Relaxed point defects in BTe3Mo (P-3m1)

Each is one defect in a periodic cell, named by the atoms that it adds and removes. Nearby atoms may have rearranged, and its site needn't be the most stable one. Unless it was free, the lattice is the bulk crystal's, which may come from another functional.

One Mo vacancy (B18Mo17Te54, charge +2), relaxed in r2SCAN+rVV10:
89
Lattice="10.6694 0 0 5.3347 9.24 0 0 0 21.6869" pbc="T T T"
B 0.013 0.016 0.841
B 3.567 0.014 0.837
B 7.13 0.014 0.836
B 1.788 3.09 0.841
B 5.349 3.093 0.85
B 8.91 3.09 0.844
B 3.571 6.172 0.846
B 7.126 6.172 0.846
B 10.683 6.168 0.833
Te 10.681 8.223 1.838
Te 3.563 2.062 1.859
Te 7.128 2.061 1.86
Te 10.681 2.064 1.867
Te 5.345 5.144 1.867
Te 8.906 5.143 1.86
Te 12.454 5.143 1.857
Te 7.123 8.228 1.861
Te 14.237 8.229 1.859
Te 5.354 0.975 5.354
Te 8.966 7.228 5.393
Te 12.413 7.227 5.365
Te 7.127 4.109 5.529
Te 5.345 7.18 5.524
Te 3.506 4.075 5.557
Te 1.768 1.01 5.736
Te 10.656 4.11 5.721
Te 8.953 1.053 5.801
Mo 3.784 1.967 7.295
Mo 6.883 2.029 7.301
Mo 5.321 5.116 7.301
Mo 8.806 5.329 7.303
Mo 12.486 5.363 7.301
Mo 7.232 8.021 7.306
Mo 14.106 8.01 7.306
Mo 10.698 8.232 7.299
Te 8.94 1.046 8.812
Te 1.763 1.013 8.858
Te 10.657 4.125 8.903
Te 3.506 4.071 9.043
Te 7.122 4.107 9.076
Te 5.342 7.171 9.084
Te 5.347 0.976 9.244
Te 8.966 7.228 9.213
Te 12.406 7.226 9.24
Te 3.545 2.054 12.592
Te 7.116 2.054 12.593
Te 10.662 2.051 12.593
Te 5.33 5.132 12.59
Te 8.887 5.128 12.594
Te 12.442 5.127 12.592
Te 7.105 8.216 12.594
Te 10.668 8.217 12.612
Te 14.225 8.217 12.594
Mo 1.776 1.032 14.382
Mo 5.335 1.04 14.378
Mo 8.891 1.031 14.385
Mo 3.556 4.11 14.38
Mo 7.112 4.11 14.38
Mo 10.669 4.109 14.38
Mo 5.334 7.189 14.38
Mo 8.888 7.189 14.378
Mo 12.453 7.188 14.378
Te 3.55 2.053 16.169
Te 7.107 2.055 16.171
Te 10.664 2.054 16.171
Te 5.328 5.131 16.168
Te 8.886 5.133 16.167
Te 12.442 5.131 16.168
Te 7.108 8.211 16.168
Te 10.666 8.216 16.164
Te 14.221 8.21 16.17
Te 1.763 1.018 19.829
Te 5.321 1.021 19.829
Te 8.879 1.02 19.829
Te 3.545 4.099 19.834
Te 7.098 4.099 19.835
Te 10.655 4.097 19.828
Te 5.321 7.178 19.833
Te 8.876 7.178 19.828
Te 12.436 7.178 19.827
B 8.874 3.07 20.849
B 12.431 3.069 20.846
B 10.653 6.15 20.84
B 8.875 9.232 20.843
B 12.433 9.232 20.843
B 15.988 9.232 20.849
B 5.319 3.069 20.855
B 7.097 6.152 20.852
B 14.209 6.152 20.852

One Mo vacancy (B18Mo17Te54, charge -2, atomic moments summing to 1.8 μB), loosely relaxed in r2SCAN+rVV10:
89
Lattice="10.6694 0 0 5.3347 9.24 0 0 0 21.6869" pbc="T T T"
B 0.009 0.009 0.867
B 3.559 0.007 0.868
B 7.119 0.006 0.863
B 1.785 3.086 0.871
B 5.342 3.084 0.868
B 8.903 3.086 0.863
B 7.116 6.165 0.859
B 10.675 6.162 0.866
B 14.229 6.168 0.868
Te 3.562 2.059 1.905
Te 7.127 2.059 1.894
Te 10.678 2.061 1.903
Te 5.338 5.139 1.895
Te 8.894 5.139 1.895
Te 12.452 5.14 1.905
Te 7.119 8.216 1.899
Te 10.675 8.219 1.888
Te 14.234 8.226 1.897
Te 5.385 0.99 5.462
Te 7.074 4.108 5.534
Te 8.949 7.178 5.478
Te 12.426 7.219 5.459
Te 1.786 0.936 5.587
Te 3.449 4.052 5.605
Te 10.578 4.131 5.563
Te 5.326 7.195 5.575
Te 9.087 1.143 5.751
Mo 3.654 1.899 7.313
Mo 7.035 2.082 7.321
Mo 5.305 5.116 7.316
Mo 8.788 5.212 7.321
Mo 12.331 5.265 7.315
Mo 7.252 8.108 7.319
Mo 14.125 8.149 7.32
Mo 10.706 8.219 7.319
Te 9.085 1.143 8.895
Te 1.78 0.943 9.049
Te 3.447 4.054 9.022
Te 7.069 4.113 9.1
Te 10.581 4.14 9.087
Te 5.324 7.192 9.059
Te 5.376 0.995 9.17
Te 8.944 7.183 9.159
Te 12.424 7.214 9.173
Te 3.553 2.054 12.531
Te 7.12 2.055 12.536
Te 10.671 2.054 12.535
Te 5.33 5.133 12.535
Te 8.889 5.134 12.536
Te 12.448 5.131 12.529
Te 7.113 8.214 12.536
Te 14.228 8.223 12.533
Te 10.665 8.211 12.554
Mo 1.787 1.032 14.33
Mo 5.338 1.039 14.331
Mo 8.898 1.033 14.335
Mo 3.557 4.109 14.333
Mo 7.118 4.113 14.333
Mo 10.673 4.117 14.329
Mo 5.336 7.195 14.33
Mo 8.888 7.186 14.339
Mo 12.458 7.191 14.33
Te 3.556 2.056 16.12
Te 7.115 2.056 16.118
Te 10.671 2.057 16.116
Te 5.334 5.136 16.112
Te 8.892 5.133 16.124
Te 12.448 5.137 16.115
Te 7.111 8.217 16.117
Te 10.669 8.216 16.115
Te 14.226 8.217 16.119
Te 1.771 1.023 19.849
Te 5.326 1.021 19.848
Te 8.886 1.021 19.846
Te 7.107 4.099 19.846
Te 10.665 4.1 19.846
Te 5.326 7.183 19.846
Te 8.884 7.181 19.848
Te 12.439 7.181 19.847
Te 3.55 4.102 19.852
B 5.33 3.074 20.882
B 8.888 3.075 20.877
B 12.442 3.076 20.884
B 7.104 6.154 20.874
B 10.662 6.152 20.879
B 14.218 6.158 20.882
B 8.883 9.235 20.881
B 12.442 9.236 20.876
B 15.999 9.236 20.88

One Mo vacancy (B18Mo17Te54, charge +1, atomic moments summing to 0.9 μB), loosely relaxed in r2SCAN+rVV10:
89
Lattice="10.6694 0 0 5.3347 9.24 0 0 0 21.6869" pbc="T T T"
B 0.007 0.013 0.84
B 3.559 0.01 0.833
B 7.123 0.009 0.831
B 1.78 3.085 0.842
B 5.342 3.087 0.849
B 8.904 3.085 0.842
B 3.564 6.167 0.846
B 7.119 6.166 0.846
B 10.675 6.161 0.831
Te 10.676 8.22 1.836
Te 3.559 2.059 1.864
Te 7.128 2.058 1.861
Te 10.678 2.061 1.874
Te 5.341 5.141 1.872
Te 8.902 5.14 1.865
Te 12.452 5.14 1.862
Te 7.12 8.225 1.864
Te 14.235 8.228 1.86
Te 5.354 0.983 5.377
Te 12.417 7.222 5.385
Te 7.115 4.112 5.545
Te 5.34 7.168 5.536
Te 8.96 7.221 5.451
Te 3.506 4.073 5.561
Te 1.752 1.039 5.742
Te 10.669 4.098 5.697
Te 8.947 1.052 5.823
Mo 3.774 1.967 7.317
Mo 6.869 2.035 7.317
Mo 5.311 5.11 7.314
Mo 8.842 5.288 7.315
Mo 12.475 5.345 7.313
Mo 14.101 8.002 7.318
Mo 7.217 8.072 7.316
Mo 10.724 8.247 7.314
Te 8.937 1.049 8.82
Te 1.75 1.041 8.891
Te 10.67 4.096 8.932
Te 3.505 4.079 9.068
Te 7.115 4.114 9.087
Te 5.341 7.165 9.094
Te 8.956 7.226 9.18
Te 12.418 7.219 9.241
Te 5.355 0.981 9.251
Te 3.546 2.054 12.579
Te 7.119 2.054 12.58
Te 10.664 2.051 12.57
Te 5.33 5.13 12.574
Te 8.889 5.13 12.576
Te 12.444 5.128 12.577
Te 7.107 8.216 12.576
Te 10.667 8.214 12.61
Te 14.228 8.22 12.579
Mo 1.774 1.032 14.366
Mo 5.335 1.041 14.368
Mo 8.895 1.033 14.37
Mo 3.557 4.111 14.365
Mo 7.113 4.112 14.363
Mo 10.669 4.108 14.364
Mo 5.336 7.189 14.363
Mo 8.885 7.188 14.367
Mo 12.457 7.186 14.368
Te 3.548 2.055 16.158
Te 7.109 2.058 16.16
Te 10.665 2.056 16.16
Te 5.328 5.133 16.156
Te 8.886 5.134 16.157
Te 12.442 5.131 16.158
Te 7.106 8.214 16.158
Te 10.667 8.215 16.154
Te 14.225 8.213 16.159
Te 1.766 1.023 19.823
Te 5.324 1.023 19.827
Te 8.884 1.022 19.824
Te 3.548 4.1 19.835
Te 7.103 4.101 19.834
Te 10.66 4.098 19.822
Te 5.325 7.181 19.832
Te 8.879 7.18 19.826
Te 12.44 7.179 19.824
B 10.661 6.151 20.842
B 8.879 9.236 20.843
B 12.441 9.235 20.842
B 5.327 3.074 20.858
B 8.885 3.074 20.851
B 12.438 3.074 20.851
B 7.104 6.155 20.856
B 14.217 6.156 20.855
B 15.996 9.237 20.851

One Mo vacancy (B18Mo17Te54, charge -1, atomic moments summing to 0.6 μB), loosely relaxed in r2SCAN+rVV10:
89
Lattice="10.6694 0 0 5.3347 9.24 0 0 0 21.6869" pbc="T T T"
B 0.006 0.007 0.854
B 3.559 0.005 0.854
B 7.119 0.004 0.853
B 1.783 3.085 0.857
B 5.34 3.083 0.86
B 8.899 3.085 0.853
B 3.562 6.164 0.86
B 7.116 6.164 0.855
B 10.675 6.162 0.854
Te 3.559 2.056 1.886
Te 7.123 2.055 1.882
Te 10.675 2.059 1.883
Te 5.339 5.136 1.887
Te 8.895 5.137 1.882
Te 12.451 5.138 1.887
Te 7.116 8.218 1.883
Te 10.674 8.217 1.874
Te 14.232 8.222 1.883
Te 5.354 0.996 5.414
Te 8.938 7.236 5.42
Te 12.417 7.243 5.439
Te 7.107 4.09 5.544
Te 5.323 7.162 5.517
Te 3.467 4.052 5.585
Te 10.611 4.157 5.608
Te 1.75 0.966 5.66
Te 9.053 1.103 5.732
Mo 3.675 1.913 7.301
Mo 7.002 2.009 7.302
Mo 5.313 5.117 7.301
Mo 8.818 5.312 7.299
Mo 12.376 5.293 7.303
Mo 7.187 8.04 7.3
Mo 14.17 8.105 7.302
Mo 10.671 8.253 7.302
Te 9.056 1.104 8.871
Te 1.753 0.964 8.951
Te 3.47 4.05 9.019
Te 10.61 4.16 9.002
Te 7.109 4.091 9.057
Te 5.325 7.161 9.083
Te 5.349 0.995 9.186
Te 8.934 7.23 9.181
Te 12.413 7.24 9.164
Te 3.556 2.056 12.565
Te 7.122 2.056 12.569
Te 10.673 2.057 12.566
Te 5.337 5.134 12.561
Te 8.892 5.133 12.566
Te 12.451 5.134 12.562
Te 7.111 8.218 12.565
Te 10.675 8.216 12.578
Te 14.234 8.221 12.567
Mo 1.785 1.033 14.361
Mo 5.342 1.036 14.36
Mo 8.902 1.034 14.364
Mo 3.563 4.113 14.361
Mo 7.118 4.113 14.362
Mo 10.677 4.116 14.36
Mo 5.341 7.191 14.359
Mo 8.893 7.191 14.36
Mo 12.46 7.191 14.359
Te 3.559 2.054 16.147
Te 7.115 2.054 16.149
Te 5.336 5.135 16.148
Te 8.894 5.135 16.149
Te 12.451 5.136 16.147
Te 7.115 8.214 16.147
Te 10.671 8.214 16.142
Te 14.23 8.215 16.148
Te 10.677 2.059 16.151
Te 1.77 1.02 19.84
Te 5.326 1.019 19.843
Te 8.883 1.019 19.839
Te 3.55 4.1 19.846
Te 7.104 4.098 19.842
Te 10.662 4.098 19.84
Te 5.326 7.18 19.842
Te 8.882 7.179 19.842
Te 12.44 7.177 19.842
B 5.328 3.071 20.873
B 8.884 3.072 20.867
B 12.44 3.073 20.87
B 7.103 6.152 20.869
B 10.661 6.15 20.867
B 14.218 6.154 20.873
B 8.881 9.233 20.868
B 12.441 9.232 20.866
B 15.996 9.234 20.867

One Mo vacancy (B18Mo17Te54, charge -3, atomic moments summing to 0.9 μB), relaxed in r2SCAN+rVV10:
89
Lattice="10.6694 0 0 5.3347 9.24 0 0 0 21.6869" pbc="T T T"
B 0.012 0.012 0.877
B 3.562 0.008 0.879
B 7.122 0.007 0.877
B 1.788 3.088 0.885
B 5.345 3.085 0.886
B 8.905 3.088 0.877
B 3.565 6.17 0.885
B 7.119 6.166 0.874
B 10.677 6.163 0.879
Te 3.565 2.059 1.922
Te 7.131 2.06 1.913
Te 10.681 2.063 1.917
Te 5.343 5.141 1.915
Te 8.897 5.141 1.913
Te 12.455 5.141 1.921
Te 7.121 8.22 1.913
Te 10.677 8.219 1.901
Te 14.239 8.229 1.913
Te 5.368 0.975 5.411
Te 8.94 7.215 5.433
Te 12.425 7.246 5.413
Te 7.107 4.1 5.544
Te 1.75 0.949 5.601
Te 3.458 4.048 5.597
Te 10.592 4.14 5.577
Te 5.331 7.182 5.552
Te 9.063 1.124 5.738
Mo 3.661 1.881 7.297
Mo 6.976 2.005 7.302
Mo 5.307 5.108 7.301
Mo 8.838 5.291 7.303
Mo 12.352 5.31 7.295
Mo 7.231 8.087 7.307
Mo 14.114 8.114 7.304
Mo 10.7 8.223 7.302
Te 9.061 1.121 8.851
Te 1.768 0.946 9.041
Te 3.456 4.047 8.996
Te 10.597 4.141 9.043
Te 7.104 4.101 9.063
Te 5.328 7.176 9.061
Te 5.349 0.977 9.191
Te 8.939 7.211 9.177
Te 12.417 7.229 9.187
Te 3.553 2.057 12.519
Te 7.123 2.06 12.526
Te 10.671 2.057 12.54
Te 5.328 5.134 12.522
Te 8.889 5.136 12.52
Te 12.445 5.133 12.52
Te 7.112 8.212 12.521
Te 10.669 8.215 12.541
Te 14.233 8.223 12.527
Mo 1.79 1.025 14.329
Mo 5.339 1.042 14.327
Mo 8.894 1.031 14.336
Mo 3.558 4.113 14.335
Mo 7.115 4.115 14.33
Mo 10.67 4.124 14.33
Mo 5.338 7.19 14.33
Mo 8.884 7.185 14.335
Mo 12.458 7.187 14.328
Te 3.556 2.053 16.115
Te 7.113 2.057 16.115
Te 10.672 2.056 16.112
Te 5.333 5.135 16.114
Te 8.888 5.133 16.12
Te 12.446 5.135 16.116
Te 7.11 8.214 16.118
Te 10.669 8.215 16.108
Te 14.227 8.215 16.116
Te 1.772 1.024 19.856
Te 5.327 1.021 19.86
Te 8.885 1.021 19.855
Te 3.552 4.102 19.869
Te 7.106 4.098 19.857
Te 10.665 4.099 19.856
Te 5.326 7.183 19.855
Te 8.884 7.18 19.859
Te 12.44 7.179 19.86
B 5.332 3.073 20.899
B 8.888 3.075 20.892
B 12.443 3.075 20.899
B 7.104 6.153 20.889
B 10.663 6.151 20.893
B 14.22 6.159 20.899
B 8.882 9.235 20.893
B 12.443 9.235 20.891
B 16 9.237 20.892

One Te vacancy (B18Mo18Te53, charge -2), loosely relaxed in r2SCAN+rVV10:
89
Lattice="10.6694 0 0 5.3347 9.24 0 0 0 21.6869" pbc="T T T"
B 0.009 0.008 0.822
B 3.567 0.01 0.824
B 7.121 0.009 0.824
B 1.787 3.088 0.821
B 5.343 3.088 0.82
B 8.9 3.088 0.822
B 3.565 6.168 0.819
B 7.122 6.168 0.821
B 10.679 6.17 0.826
Te 5.344 5.142 1.849
Te 3.566 2.064 1.852
Te 7.122 2.064 1.852
Te 10.679 2.062 1.851
Te 8.901 5.142 1.852
Te 12.458 5.141 1.851
Te 7.123 8.221 1.85
Te 10.679 8.224 1.856
Te 14.236 8.221 1.85
Te 1.777 1.014 5.534
Te 5.33 1.019 5.545
Te 8.881 1.01 5.536
Te 3.551 4.096 5.547
Te 7.11 4.099 5.547
Te 10.663 4.099 5.536
Te 5.335 7.172 5.541
Te 8.889 7.175 5.545
Te 12.441 7.175 5.546
Mo 3.544 2.037 7.331
Mo 7.104 2.04 7.329
Mo 10.66 2.038 7.311
Mo 5.323 5.119 7.331
Mo 8.885 5.118 7.333
Mo 12.436 5.115 7.331
Mo 7.106 8.204 7.327
Mo 10.66 8.205 7.33
Mo 14.222 8.196 7.326
Te 1.761 1.026 9.126
Te 5.333 1.025 9.127
Te 8.898 1.022 9.121
Te 3.547 4.094 9.129
Te 7.11 4.098 9.125
Te 10.667 4.081 9.128
Te 5.335 7.177 9.117
Te 8.89 7.18 9.123
Te 12.444 7.178 9.122
Te 7.034 8.245 12.547
Te 3.405 2.031 12.628
Te 7.287 2.04 12.641
Te 5.33 5.105 12.586
Te 8.95 5.076 12.586
Te 12.38 5.067 12.598
Te 10.683 8.245 12.563
Te 14.313 8.246 12.558
Mo 5.344 1.035 14.347
Mo 8.891 7.211 14.342
Mo 12.465 7.204 14.345
Mo 1.556 0.967 14.404
Mo 9.176 0.992 14.392
Mo 3.539 4.126 14.356
Mo 7.147 4.157 14.362
Mo 5.343 7.169 14.378
Mo 10.636 4.128 14.484
Te 3.494 2.02 16.087
Te 7.194 2.024 16.075
Te 7.119 8.221 16.148
Te 10.68 8.248 16.115
Te 14.233 8.225 16.146
Te 5.332 5.098 16.159
Te 8.879 5.193 16.182
Te 12.452 5.166 16.164
Te 10.685 2.115 16.271
Te 1.776 1.023 19.806
Te 5.332 1.025 19.801
Te 8.886 1.023 19.806
Te 3.553 4.102 19.801
Te 7.11 4.102 19.802
Te 10.666 4.108 19.808
Te 5.331 7.183 19.805
Te 8.889 7.187 19.81
Te 12.443 7.186 19.806
B 3.556 0 20.839
B 5.331 3.078 20.834
B 8.888 3.078 20.835
B 12.445 3.078 20.834
B 7.11 6.156 20.835
B 10.667 6.159 20.84
B 14.222 6.156 20.833
B 12.443 9.239 20.838
B 16.001 9.237 20.836

One Te vacancy (B18Mo18Te53, charge -1, atomic moments summing to 0.9 μB), relaxed in r2SCAN+rVV10:
89
Lattice="10.6694 0 0 5.3347 9.24 0 0 0 21.6869" pbc="T T T"
B 0.01 0.009 0.823
B 3.568 0.01 0.827
B 7.123 0.01 0.826
B 1.789 3.09 0.823
B 5.345 3.089 0.822
B 8.902 3.09 0.823
B 3.567 6.169 0.822
B 7.123 6.169 0.822
B 10.681 6.171 0.828
Te 10.681 2.063 1.85
Te 5.346 5.142 1.849
Te 3.568 2.065 1.852
Te 7.124 2.065 1.852
Te 8.902 5.143 1.851
Te 12.46 5.143 1.853
Te 7.124 8.222 1.85
Te 10.681 8.225 1.857
Te 14.237 8.222 1.851
Te 1.777 1.011 5.532
Te 5.328 1.015 5.542
Te 8.879 1.011 5.532
Te 3.548 4.094 5.543
Te 7.107 4.095 5.542
Te 10.663 4.099 5.533
Te 5.329 7.173 5.541
Te 8.887 7.175 5.544
Te 12.44 7.174 5.543
Mo 3.544 2.037 7.33
Mo 7.105 2.038 7.329
Mo 10.659 2.036 7.306
Mo 5.323 5.116 7.33
Mo 8.883 5.115 7.329
Mo 12.435 5.116 7.331
Mo 7.101 8.199 7.328
Mo 10.66 8.2 7.332
Mo 14.216 8.199 7.328
Te 1.759 1.021 9.117
Te 5.329 1.02 9.125
Te 8.896 1.021 9.116
Te 3.548 4.095 9.125
Te 7.108 4.095 9.123
Te 10.663 4.077 9.118
Te 5.327 7.176 9.123
Te 8.884 7.175 9.123
Te 12.444 7.176 9.125
Te 3.465 2.032 12.608
Te 7.212 2.055 12.591
Te 5.332 5.121 12.587
Te 8.932 5.069 12.573
Te 12.396 5.077 12.597
Te 10.672 8.213 12.558
Te 7.065 8.266 12.56
Te 14.285 8.291 12.593
Mo 5.347 1.024 14.344
Mo 8.877 7.19 14.344
Mo 12.456 7.201 14.344
Mo 1.701 0.983 14.439
Mo 9.033 1.106 14.395
Mo 3.546 4.11 14.351
Mo 7.145 4.106 14.362
Mo 5.362 7.199 14.363
Mo 10.627 4.09 14.45
Te 3.553 2.039 16.137
Te 7.147 2.027 16.126
Te 5.333 5.122 16.133
Te 10.674 8.218 16.113
Te 14.231 8.25 16.125
Te 10.701 2.082 16.242
Te 8.886 5.162 16.175
Te 12.456 5.154 16.152
Te 7.127 8.194 16.181
Te 1.777 1.023 19.81
Te 5.332 1.023 19.808
Te 8.887 1.023 19.81
Te 3.554 4.104 19.806
Te 7.11 4.103 19.807
Te 10.667 4.108 19.812
Te 5.331 7.184 19.808
Te 8.891 7.186 19.814
Te 12.444 7.186 19.81
B 3.555 -0.001 20.841
B 1.777 3.078 20.836
B 5.332 3.078 20.835
B 8.889 3.078 20.836
B 3.554 6.157 20.836
B 7.11 6.157 20.836
B 10.668 6.159 20.842
B 5.332 9.237 20.836
B 12.445 9.239 20.84

One interstitial Mo atom (B18Mo19Te54, charge +2), loosely relaxed in r2SCAN+rVV10:
91
Lattice="10.6694 0 0 5.3347 9.24 0 0 0 21.6869" pbc="T T T"
Mo 1.754 1.011 0.281
B 3.684 0.194 0.56
B 1.999 3.082 0.57
B 5.409 3.125 0.749
B 10.667 6.159 0.732
B 7.096 0.03 0.764
B 3.571 6.132 0.765
B 8.955 3.088 0.882
B 7.149 6.218 0.886
B 15.923 9.198 1.085
Te 12.433 5.037 1.685
Te 10.577 8.249 1.684
Te 7.13 2.066 1.824
Te 5.353 5.144 1.822
Te 14.08 8.131 1.83
Te 3.743 2.158 1.907
Te 8.927 5.157 1.876
Te 10.543 1.983 2.135
Te 6.983 8.147 2.144
Te 1.768 1.019 5.571
Te 5.322 1.014 5.564
Te 8.869 1.01 5.57
Te 3.542 4.097 5.564
Te 7.101 4.095 5.561
Te 10.653 4.099 5.568
Te 5.311 7.171 5.571
Te 8.88 7.174 5.568
Te 12.425 7.173 5.557
Mo 10.647 2.037 7.349
Mo 7.091 8.197 7.349
Mo 3.54 2.039 7.355
Mo 7.09 2.041 7.353
Mo 5.316 5.113 7.354
Mo 8.868 5.117 7.355
Mo 12.427 5.118 7.353
Mo 10.65 8.198 7.354
Mo 14.197 8.194 7.351
Te 1.763 1.015 9.141
Te 5.32 1.017 9.147
Te 8.875 1.014 9.141
Te 3.542 4.096 9.147
Te 7.097 4.095 9.149
Te 10.653 4.094 9.145
Te 5.318 7.175 9.14
Te 8.875 7.178 9.144
Te 12.43 7.175 9.147
Te 8.888 5.128 12.65
Te 3.559 2.047 12.677
Te 7.106 2.045 12.671
Te 10.665 2.043 12.662
Te 5.327 5.123 12.671
Te 12.456 5.131 12.667
Te 7.107 8.205 12.66
Te 10.677 8.212 12.667
Te 14.218 8.204 12.658
Mo 10.672 4.112 14.441
Mo 5.329 7.187 14.449
Mo 8.899 7.183 14.441
Mo 1.78 1.024 14.454
Mo 5.342 1.022 14.467
Mo 8.891 1.018 14.451
Mo 3.558 4.109 14.466
Mo 7.12 4.109 14.453
Mo 12.456 7.189 14.462
Te 3.553 2.048 16.226
Te 7.124 2.054 16.235
Te 10.656 2.06 16.212
Te 5.34 5.139 16.233
Te 8.896 5.134 16.222
Te 12.44 5.13 16.231
Te 7.113 8.193 16.211
Te 10.666 8.204 16.234
Te 14.229 8.212 16.242
Te 1.852 1.07 19.308
Te 5.411 1.084 19.675
Te 3.642 4.146 19.678
Te 10.666 4.101 19.722
Te 8.884 7.186 19.723
Te 12.454 7.19 19.738
Te 7.186 4.152 19.847
Te 8.942 1.025 19.897
Te 5.356 7.234 19.896
B 3.551 0.093 20.523
B 1.852 3.029 20.524
B 10.668 6.159 20.74
B 5.391 3.113 20.765
B 14.206 6.143 20.778
B 12.422 9.231 20.776
B 8.941 3.084 20.889
B 7.139 6.208 20.892
B 15.882 9.171 21.037

One interstitial Mo atom (B18Mo19Te54, charge -2, atomic moments summing to 1.7 μB), loosely relaxed in r2SCAN+rVV10:
91
Lattice="10.6694 0 0 5.3347 9.24 0 0 0 21.6869" pbc="T T T"
B 0.006 0.006 0.841
B 3.561 0.005 0.838
B 7.117 0.006 0.839
B 1.783 3.086 0.836
B 5.339 3.085 0.834
B 8.896 3.085 0.841
B 3.562 6.166 0.837
B 7.116 6.166 0.84
B 10.677 6.167 0.837
Te 3.563 2.06 1.859
Te 7.116 2.06 1.863
Te 10.677 2.061 1.864
Te 5.339 5.137 1.863
Te 8.9 5.142 1.858
Te 12.456 5.139 1.86
Te 7.119 8.219 1.865
Te 10.675 8.221 1.862
Te 14.232 8.22 1.86
Te 7.139 4.131 5.336
Te 1.765 1.023 5.401
Te 5.312 1.03 5.414
Te 8.874 1.015 5.359
Te 3.546 4.073 5.426
Te 10.66 4.119 5.368
Te 5.315 7.177 5.361
Te 8.892 7.188 5.386
Te 12.449 7.187 5.364
Mo 7.128 2.112 7.12
Mo 10.616 2.07 7.136
Mo 5.385 5.124 7.129
Mo 7.078 8.173 7.149
Mo 3.522 2.016 7.195
Mo 8.883 5.131 7.17
Mo 12.413 5.161 7.157
Mo 10.694 8.178 7.161
Mo 14.2 8.19 7.17
Te 8.863 1.038 8.933
Te 5.321 7.157 8.95
Te 1.594 0.942 8.973
Te 5.465 1 8.982
Te 7.113 4.112 8.972
Te 10.667 4.111 8.961
Te 3.581 4.207 8.988
Te 8.889 7.197 8.955
Te 12.449 7.181 8.99
Mo 3.533 2.02 10.317
Te 10.687 2.043 12.694
Te 7.112 2.052 12.693
Te 5.333 5.136 12.694
Te 8.906 5.147 12.719
Te 12.464 5.14 12.693
Te 7.111 8.239 12.692
Te 10.684 8.231 12.693
Te 14.229 8.218 12.729
Te 3.556 2.05 12.876
Mo 8.902 1.078 14.505
Mo 7.104 4.104 14.489
Mo 10.716 4.088 14.495
Mo 3.564 4.216 14.545
Mo 5.381 7.176 14.504
Mo 8.898 7.248 14.495
Mo 12.419 7.174 14.508
Mo 1.701 0.985 14.559
Mo 5.43 0.984 14.55
Te 8.904 5.145 16.24
Te 3.565 2.063 16.275
Te 7.141 2.082 16.313
Te 10.655 2.069 16.322
Te 5.37 5.149 16.309
Te 12.433 5.152 16.316
Te 7.116 8.197 16.322
Te 10.678 8.196 16.319
Te 14.231 8.22 16.251
Te 1.769 1.02 19.83
Te 5.325 1.019 19.828
Te 8.882 1.019 19.833
Te 3.547 4.101 19.827
Te 7.106 4.101 19.831
Te 10.658 4.101 19.831
Te 5.324 7.182 19.831
Te 8.881 7.178 19.832
Te 12.441 7.182 19.829
B 5.327 3.075 20.849
B 8.883 3.074 20.856
B 12.44 3.075 20.851
B 7.104 6.155 20.856
B 10.664 6.156 20.853
B 14.219 6.154 20.853
B 8.883 9.234 20.853
B 12.439 9.235 20.854
B 15.998 9.235 20.856

One interstitial Mo atom (B18Mo19Te54, charge -4), loosely relaxed in r2SCAN+rVV10:
91
Lattice="10.6694 0 0 5.3347 9.24 0 0 0 21.6869" pbc="T T T"
B 0.003 0.004 0.849
B 3.56 0.005 0.844
B 7.115 0.005 0.847
B 1.782 3.084 0.843
B 5.335 3.083 0.839
B 3.559 6.163 0.848
B 10.674 6.166 0.849
B 8.893 3.081 0.85
B 7.113 6.165 0.85
Te 3.56 2.059 1.869
Te 7.112 2.057 1.876
Te 10.674 2.057 1.878
Te 5.336 5.134 1.877
Te 8.895 5.138 1.871
Te 12.453 5.136 1.876
Te 7.117 8.219 1.878
Te 10.673 8.221 1.876
Te 14.229 8.217 1.875
Te 7.125 4.117 5.336
Te 10.649 4.111 5.335
Te 8.883 7.17 5.338
Te 1.794 1.038 5.411
Te 5.293 1.038 5.411
Te 8.875 1.013 5.352
Te 3.546 4.071 5.408
Te 5.311 7.181 5.354
Te 12.448 7.185 5.352
Mo 7.124 2.097 7.119
Mo 10.623 2.099 7.111
Mo 5.375 5.121 7.122
Mo 8.889 5.136 7.141
Mo 12.39 5.126 7.115
Mo 7.127 8.15 7.108
Mo 10.635 8.161 7.112
Mo 3.54 2.047 7.21
Mo 14.202 8.201 7.16
Te 8.884 1.042 8.916
Te 7.118 4.111 8.948
Te 10.666 4.106 8.947
Te 5.341 7.175 8.914
Te 8.883 7.191 8.949
Te 12.425 7.175 8.922
Te 1.631 0.947 9.034
Te 5.443 0.98 9.006
Te 3.566 4.227 9.008
Mo 3.531 2.039 10.28
Te 10.697 2.041 12.687
Te 7.113 2.059 12.694
Te 5.339 5.134 12.698
Te 12.465 5.143 12.689
Te 8.924 5.158 12.737
Te 7.113 8.248 12.688
Te 10.688 8.231 12.686
Te 14.228 8.217 12.741
Te 3.565 2.061 12.823
Mo 5.432 0.971 14.549
Mo 8.905 1.088 14.517
Mo 7.112 4.105 14.494
Mo 10.739 4.072 14.505
Mo 5.389 7.174 14.518
Mo 12.406 7.167 14.528
Mo 8.9 7.278 14.505
Mo 1.704 0.988 14.558
Mo 3.554 4.225 14.551
Te 8.917 5.153 16.236
Te 3.57 2.065 16.266
Te 7.138 2.083 16.312
Te 10.659 2.062 16.33
Te 5.372 5.142 16.312
Te 12.437 5.153 16.333
Te 7.112 8.206 16.329
Te 10.684 8.203 16.335
Te 14.231 8.221 16.254
Te 1.768 1.019 19.835
Te 5.325 1.019 19.83
Te 8.881 1.017 19.836
Te 3.545 4.101 19.829
Te 7.106 4.102 19.838
Te 10.655 4.102 19.838
Te 5.322 7.18 19.836
Te 8.88 7.176 19.838
Te 12.439 7.181 19.837
B 5.324 3.073 20.856
B 8.881 3.072 20.866
B 12.439 3.074 20.86
B 7.102 6.154 20.867
B 10.662 6.155 20.866
B 14.217 6.152 20.864
B 8.883 9.233 20.861
B 12.437 9.234 20.864
B 15.996 9.234 20.865
